Relaxed structures: Pm-3m ScPt3(110) on P21/m PbTi3O7(100)

2 cells of ScPt3(110) on 1 of PbTi3O7(100), with [001] along [010]; the film is strained by −4.2% and −4.6% in the plane and +5.5% along its normal. The learned potential PET-MAD placed the film on the substrate, for up to three pairs of terminations. DFT then relaxed up to 6 Å on each side of the interface, with the rest of the substrate held and the rest of the film rigid, and the same atoms of each slab alone.

The interface (42 O, 6 Pb, 30 Pt, 10 Sc and 18 Ti atoms), relaxed in r2SCAN+rVV10:
106
Lattice="3.8079 0 0 0 10.7219 0 0 0 48" pbc="T T F"
Pb 2.676 4.617 6.978
O 1.058 6.358 7.323
O 0.904 3.631 7.98
O 0.967 9.135 8.416
O 2.85 0.628 8.543
Ti 2.87 9.646 8.785
Ti 0.983 7.157 8.871
O 2.878 7.548 9.237
Ti 0.921 3.531 9.804
O 2.834 3.2 9.948
O 0.952 5.494 9.862
O 0.935 1.581 10.299
Ti 2.84 1.295 10.441
O 2.861 9.925 10.623
O 0.963 7.807 11.17
Ti 2.865 8.136 11.485
O 0.942 3.971 11.83
Ti 0.963 5.779 11.802
O 2.862 6.202 11.819
O 2.846 1.447 12.301
O 2.856 8.655 13.162
Pb 0.952 0.259 13.405
Pb 2.856 3.487 13.496
O 0.952 5.813 13.738
O 0.952 2.308 14.534
O 0.952 8.257 15.121
Ti 2.856 8.668 15.101
O 2.856 10.488 15.076
Ti 0.952 6.254 15.453
O 2.856 6.673 15.775
O 0.952 4.526 16.276
Ti 0.952 2.537 16.374
O 2.856 2.223 16.538
O 0.952 0.587 16.88
Ti 2.856 0.273 17.044
O 2.856 9.005 17.142
O 0.952 6.858 17.643
Ti 2.856 7.278 17.965
O 0.952 3.043 18.343
Ti 0.952 4.864 18.318
O 2.856 5.274 18.297
O 2.856 0.502 18.884
O 2.856 7.719 19.68
Pb 0.952 10.045 19.923
Pb 2.856 2.55 20.013
O 0.952 4.876 20.256
O 0.952 1.386 21.037
Ti 2.856 7.792 21.618
O 2.857 9.6 21.583
O 0.952 7.308 21.654
Ti 0.952 5.342 21.971
O 2.856 5.709 22.288
Ti 0.953 1.571 22.812
O 0.951 3.531 22.987
O 2.857 1.385 23.059
O 0.953 10.441 23.37
O 2.858 8.116 23.61
Ti 2.857 10.097 23.648
O 0.952 5.9 24.151
Ti 2.857 6.326 24.383
Ti 0.954 3.856 24.894
O 2.856 4.323 24.98
O 2.858 10.716 25.352
O 0.956 2.195 25.587
O 2.851 6.95 26.009
Pb 0.973 8.983 26.204
Sc 2.85 1.508 26.764
Pt 2.884 4.036 27.927
Sc 2.882 6.746 27.96
Pt 2.881 9.614 28.088
Pt 0.98 2.72 29.134
Pt 0.978 0.197 29.228
Pt 0.98 5.43 29.26
Pt 0.978 8.124 29.285
Pt 2.883 1.467 30.715
Sc 2.883 4.087 30.738
Pt 2.883 6.795 30.784
Sc 2.882 9.512 30.807
Pt 0.978 0.119 32.224
Pt 0.979 2.783 32.234
Pt 0.979 5.456 32.235
Pt 0.978 8.151 32.242
Sc 2.882 1.444 33.697
Pt 2.882 4.125 33.697
Sc 2.882 6.806 33.697
Pt 2.882 9.486 33.697
Pt 0.978 0.104 35.18
Pt 0.978 2.785 35.18
Pt 0.978 5.465 35.18
Pt 0.978 8.146 35.18
Pt 2.883 1.446 36.644
Sc 2.883 4.125 36.643
Pt 2.883 6.807 36.644
Sc 2.883 9.486 36.643
Pt 0.98 0.104 38.101
Pt 0.978 2.788 38.101
Pt 0.98 5.465 38.101
Pt 0.978 8.149 38.101
Sc 2.884 1.448 39.64
Pt 2.885 4.128 39.579
Sc 2.884 6.809 39.64
Pt 2.885 9.489 39.579
Pt 0.98 0.12 41.008
Pt 0.979 2.777 41.011
Pt 0.98 5.481 41.008
Pt 0.979 8.138 41.011

The strained slab of Pm-3m ScPt3(110) alone (30 Pt and 10 Sc atoms), relaxed in r2SCAN+rVV10:
40
Lattice="3.8079 0 0 0 10.7219 0 0 0 26.88" pbc="T T F"
Sc 2.885 1.426 6.889
Sc 2.884 6.787 6.888
Pt 2.885 4.106 6.985
Pt 2.885 9.467 6.985
Pt 0.981 0.104 8.215
Pt 0.981 2.747 8.214
Pt 0.981 5.465 8.215
Pt 0.981 8.108 8.213
Pt 2.885 1.426 9.739
Pt 2.885 6.787 9.738
Sc 2.885 4.106 9.778
Sc 2.885 9.467 9.779
Pt 0.981 0.087 11.226
Pt 0.981 2.764 11.226
Pt 0.981 5.448 11.226
Pt 0.981 8.125 11.226
Sc 2.885 1.426 12.691
Pt 2.885 4.106 12.691
Sc 2.885 6.787 12.691
Pt 2.885 9.467 12.691
Pt 0.981 0.086 14.173
Pt 0.981 2.766 14.173
Pt 0.981 5.447 14.173
Pt 0.981 8.127 14.173
Pt 2.885 1.428 15.638
Sc 2.885 4.106 15.637
Pt 2.885 6.789 15.638
Sc 2.885 9.467 15.637
Pt 0.982 0.085 17.094
Pt 0.981 2.769 17.094
Pt 0.982 5.446 17.094
Pt 0.981 8.13 17.094
Sc 2.886 1.429 18.633
Pt 2.887 4.109 18.572
Sc 2.886 6.79 18.633
Pt 2.887 9.47 18.572
Pt 0.982 0.102 20.001
Pt 0.981 2.759 20.005
Pt 0.982 5.462 20.001
Pt 0.981 8.119 20.005

The interface (42 O, 6 Pb, 30 Pt, 10 Sc and 18 Ti atoms), relaxed in r2SCAN+rVV10:
106
Lattice="3.8079 0 0 0 10.7219 0 0 0 48" pbc="T T F"
Pb 2.676 4.617 6.875
O 1.058 6.358 7.22
O 0.904 3.631 7.876
O 0.967 9.135 8.313
O 2.85 0.628 8.439
Ti 2.87 9.646 8.681
Ti 0.983 7.157 8.768
O 2.878 7.548 9.134
Ti 0.921 3.531 9.701
O 2.834 3.2 9.845
O 0.952 5.494 9.759
O 0.935 1.581 10.196
Ti 2.84 1.295 10.337
O 2.861 9.925 10.52
O 0.963 7.807 11.067
Ti 2.865 8.136 11.382
O 0.942 3.971 11.726
Ti 0.963 5.779 11.699
O 2.862 6.202 11.716
O 2.846 1.447 12.198
O 2.856 8.655 13.058
Pb 0.952 0.259 13.301
Pb 2.856 3.487 13.392
O 0.952 5.813 13.635
O 0.952 2.308 14.431
O 0.952 8.257 15.017
Ti 2.856 8.668 14.997
O 2.856 10.488 14.972
Ti 0.952 6.254 15.349
O 2.856 6.673 15.671
O 0.952 4.526 16.172
Ti 0.952 2.537 16.271
O 2.856 2.223 16.435
O 0.952 0.587 16.776
Ti 2.856 0.273 16.94
O 2.856 9.005 17.039
O 0.952 6.858 17.54
Ti 2.856 7.278 17.862
O 0.952 3.043 18.239
Ti 0.952 4.864 18.214
O 2.856 5.274 18.194
O 2.856 0.502 18.78
O 2.856 7.719 19.576
Pb 0.952 10.045 19.819
Pb 2.856 2.55 19.91
O 0.952 4.876 20.153
O 0.952 1.386 20.963
O 0.952 7.305 21.521
Ti 2.856 7.749 21.519
O 2.856 9.544 21.453
Ti 0.952 5.36 21.845
O 2.856 5.699 22.187
O 0.952 3.592 22.722
Ti 0.951 1.547 22.818
O 2.856 1.274 22.93
O 0.952 10.357 23.258
O 2.856 8.043 23.497
Ti 2.855 10.071 23.455
O 0.953 5.924 24.049
Ti 2.857 6.318 24.364
Ti 0.953 3.82 24.603
O 0.952 2.116 24.766
O 2.857 4.334 24.907
O 2.855 10.171 25.237
O 2.857 6.902 26.032
Pb 0.948 8.947 26.007
Pt 2.851 1.349 27.98
Pt 2.85 4.004 27.969
Pt 2.851 6.696 28.037
Pt 2.851 9.404 28.116
Sc 0.947 2.674 29.361
Pt 0.947 0.015 29.496
Pt 0.947 5.322 29.478
Sc 0.947 8.029 29.471
Pt 2.851 1.329 30.938
Pt 2.851 4.003 30.921
Pt 2.851 6.695 30.87
Pt 2.851 9.385 30.964
Pt 0.947 2.672 32.384
Sc 0.947 5.346 32.375
Pt 0.947 8.014 32.39
Sc 0.947 10.711 32.408
Pt 2.851 1.321 33.844
Pt 2.851 4.002 33.844
Pt 2.851 6.682 33.844
Pt 2.851 9.363 33.844
Sc 0.947 2.662 35.327
Pt 0.947 5.342 35.327
Sc 0.947 8.023 35.327
Pt 0.947 10.703 35.327
Pt 2.85 1.323 36.797
Pt 2.851 4.001 36.797
Pt 2.85 6.684 36.797
Pt 2.851 9.362 36.797
Sc 0.946 5.342 38.247
Sc 0.946 10.703 38.247
Pt 0.947 2.663 38.298
Pt 0.947 8.024 38.298
Pt 2.85 1.333 39.798
Pt 2.85 3.987 39.8
Pt 2.85 6.694 39.798
Pt 2.85 9.348 39.8
Sc 0.945 2.662 41.142
Pt 0.945 5.34 41.07
Sc 0.945 8.023 41.142
Pt 0.945 10.701 41.07

The strained slab of Pm-3m ScPt3(110) alone (30 Pt and 10 Sc atoms), relaxed in r2SCAN+rVV10:
40
Lattice="3.8079 0 0 0 10.7219 0 0 0 26.88" pbc="T T F"
Pt 2.85 1.302 6.873
Pt 2.85 3.959 6.872
Pt 2.851 6.663 6.873
Pt 2.85 9.32 6.872
Sc 0.946 2.63 8.255
Pt 0.947 5.311 8.329
Sc 0.946 7.991 8.255
Pt 0.946 10.671 8.329
Pt 2.85 1.284 9.795
Pt 2.85 3.976 9.795
Pt 2.85 6.645 9.795
Pt 2.85 9.336 9.795
Pt 0.946 2.63 11.247
Pt 0.946 7.99 11.247
Sc 0.946 5.31 11.262
Sc 0.946 10.671 11.262
Pt 2.85 1.289 12.71
Pt 2.85 3.969 12.71
Pt 2.85 6.65 12.71
Pt 2.85 9.33 12.71
Sc 0.946 2.629 14.192
Pt 0.946 5.309 14.192
Sc 0.946 7.99 14.192
Pt 0.946 10.67 14.192
Pt 2.849 1.29 15.662
Pt 2.85 3.968 15.662
Pt 2.849 6.651 15.662
Pt 2.85 9.329 15.662
Sc 0.946 5.309 17.113
Sc 0.946 10.67 17.113
Pt 0.946 2.631 17.164
Pt 0.946 7.992 17.164
Pt 2.849 1.301 18.664
Pt 2.849 3.955 18.666
Pt 2.849 6.662 18.664
Pt 2.849 9.316 18.666
Pt 0.944 5.307 19.936
Pt 0.944 10.668 19.936
Sc 0.944 2.629 20.008
Sc 0.944 7.99 20.008
